Relaxed surfaces of Na2Pd3O4 (Immm)

Miller indices refer to the conventional cell with roughly a = 3.1 Å, b = 5.5 Å, c = 13.1 Å. A slab's termination, or an adsorbate's site, needn't be the most stable one. Unless it was free, the lattice is the bulk crystal's, which may come from another functional.

A (100) slab (14 Na, 28 O and 21 Pd atoms), relaxed in r2SCAN+rVV10:
63
Lattice="5.4505 0 0 0 13.0128 0 0 0 23.9637" pbc="T T F"
Na 0 3.57 6.703
Na 0 9.443 6.703
Pd 2.725 1.275 7.465
Pd 2.725 11.738 7.465
O 1.382 5.046 7.58
O 4.068 5.046 7.58
O 1.382 7.967 7.58
O 4.068 7.967 7.58
Pd 2.725 6.506 7.668
Pd 0 0 8.881
Na 2.725 3.807 8.893
Na 2.725 9.206 8.893
O 1.338 1.544 8.963
O 4.112 1.544 8.963
Pd 0 5.165 8.954
Pd 0 7.848 8.954
O 1.338 11.469 8.963
O 4.112 11.469 8.963
Pd 2.725 1.381 10.449
Na 0 2.687 10.428
Na 0 10.326 10.428
Pd 2.725 11.632 10.449
O 1.357 4.986 10.499
O 4.093 4.986 10.499
Pd 2.725 6.506 10.533
O 1.357 8.026 10.499
O 4.093 8.026 10.499
Pd 0 0 11.982
O 1.383 1.512 11.982
O 4.067 1.512 11.982
Na 2.725 3.832 11.982
Pd 0 5.111 11.982
Pd 0 7.902 11.982
Na 2.725 9.18 11.982
O 1.383 11.501 11.982
O 4.067 11.501 11.982
Pd 2.725 6.506 13.431
Pd 2.725 1.381 13.515
Na 0 2.687 13.535
O 1.357 4.986 13.464
O 4.093 4.986 13.464
O 1.357 8.026 13.464
O 4.093 8.026 13.464
Na 0 10.326 13.535
Pd 2.725 11.632 13.515
O 1.338 1.544 15.001
O 4.112 1.544 15.001
Pd 0 5.165 15.009
Pd 0 7.848 15.009
O 1.338 11.469 15.001
O 4.112 11.469 15.001
Pd 0 0 15.083
Na 2.725 3.807 15.071
Na 2.725 9.206 15.071
Pd 2.725 6.506 16.296
O 1.382 5.046 16.383
O 4.068 5.046 16.383
O 1.382 7.967 16.383
O 4.068 7.967 16.383
Pd 2.725 1.275 16.498
Pd 2.725 11.738 16.498
Na 0 3.57 17.261
Na 0 9.443 17.261

A (100) slab (22 Na, 44 O and 33 Pd atoms), relaxed in r2SCAN+rVV10 with the first 45 atoms held:
99
Lattice="5.4505 0 0 0 13.0128 0 0 0 30.0594" pbc="T T F"
Pd 0 0 11.982
O 1.381 1.518 11.982
O 4.07 1.518 11.982
Na 2.725 3.869 11.982
Pd 0 5.113 11.982
Pd 0 7.9 11.982
Na 2.725 9.144 11.982
O 1.381 11.495 11.982
O 4.07 11.495 11.982
Pd 2.725 1.393 13.506
Na 0 2.637 13.506
O 1.344 4.989 13.506
O 4.106 4.989 13.506
Pd 2.725 6.506 13.506
O 1.344 8.024 13.506
O 4.106 8.024 13.506
Na 0 10.376 13.506
Pd 2.725 11.619 13.506
Pd 0 0 15.03
O 1.381 1.518 15.03
O 4.07 1.518 15.03
Na 2.725 3.869 15.03
Pd 0 5.113 15.03
Pd 0 7.9 15.03
Na 2.725 9.144 15.03
O 1.381 11.495 15.03
O 4.07 11.495 15.03
Pd 2.725 1.393 16.554
Na 0 2.637 16.554
O 1.344 4.989 16.554
O 4.106 4.989 16.554
Pd 2.725 6.506 16.554
O 1.344 8.024 16.554
O 4.106 8.024 16.554
Na 0 10.376 16.554
Pd 2.725 11.619 16.554
Pd 0 0 18.078
O 1.381 1.518 18.078
O 4.07 1.518 18.078
Na 2.725 3.869 18.078
Pd 0 5.113 18.078
Pd 0 7.9 18.078
Na 2.725 9.144 18.078
O 1.381 11.495 18.078
O 4.07 11.495 18.078
Na 0 3.574 6.683
Na 0 9.438 6.683
Pd 2.725 1.274 7.465
Pd 2.725 11.739 7.465
O 1.384 5.045 7.563
O 4.066 5.045 7.563
Pd 2.725 6.506 7.621
O 1.384 7.968 7.563
O 4.066 7.968 7.563
Pd 0 0 8.894
Na 2.725 3.815 8.885
Pd 0 5.166 8.937
Pd 0 7.847 8.937
Na 2.725 9.197 8.885
O 1.339 1.544 8.968
O 4.111 1.544 8.968
O 1.339 11.469 8.968
O 4.111 11.469 8.968
Pd 2.725 1.385 10.449
Na 0 2.699 10.417
Na 0 10.314 10.417
Pd 2.725 11.628 10.449
O 1.351 4.987 10.5
O 4.1 4.987 10.5
Pd 2.725 6.506 10.528
O 1.351 8.026 10.5
O 4.1 8.026 10.5
Pd 2.725 6.506 19.532
Pd 2.725 1.385 19.611
Na 0 2.699 19.642
O 1.351 4.987 19.56
O 4.1 4.987 19.56
O 1.351 8.026 19.56
O 4.1 8.026 19.56
Na 0 10.314 19.642
Pd 2.725 11.628 19.611
O 1.339 1.544 21.091
O 4.111 1.544 21.091
Pd 0 5.166 21.122
Pd 0 7.847 21.122
O 1.339 11.469 21.091
O 4.111 11.469 21.091
Pd 0 0 21.166
Na 2.725 3.815 21.174
Na 2.725 9.197 21.174
Pd 2.725 6.506 22.438
O 1.384 5.045 22.496
O 4.066 5.045 22.496
O 1.384 7.968 22.496
O 4.066 7.968 22.496
Pd 2.725 1.274 22.595
Pd 2.725 11.739 22.595
Na 0 3.574 23.377
Na 0 9.438 23.377
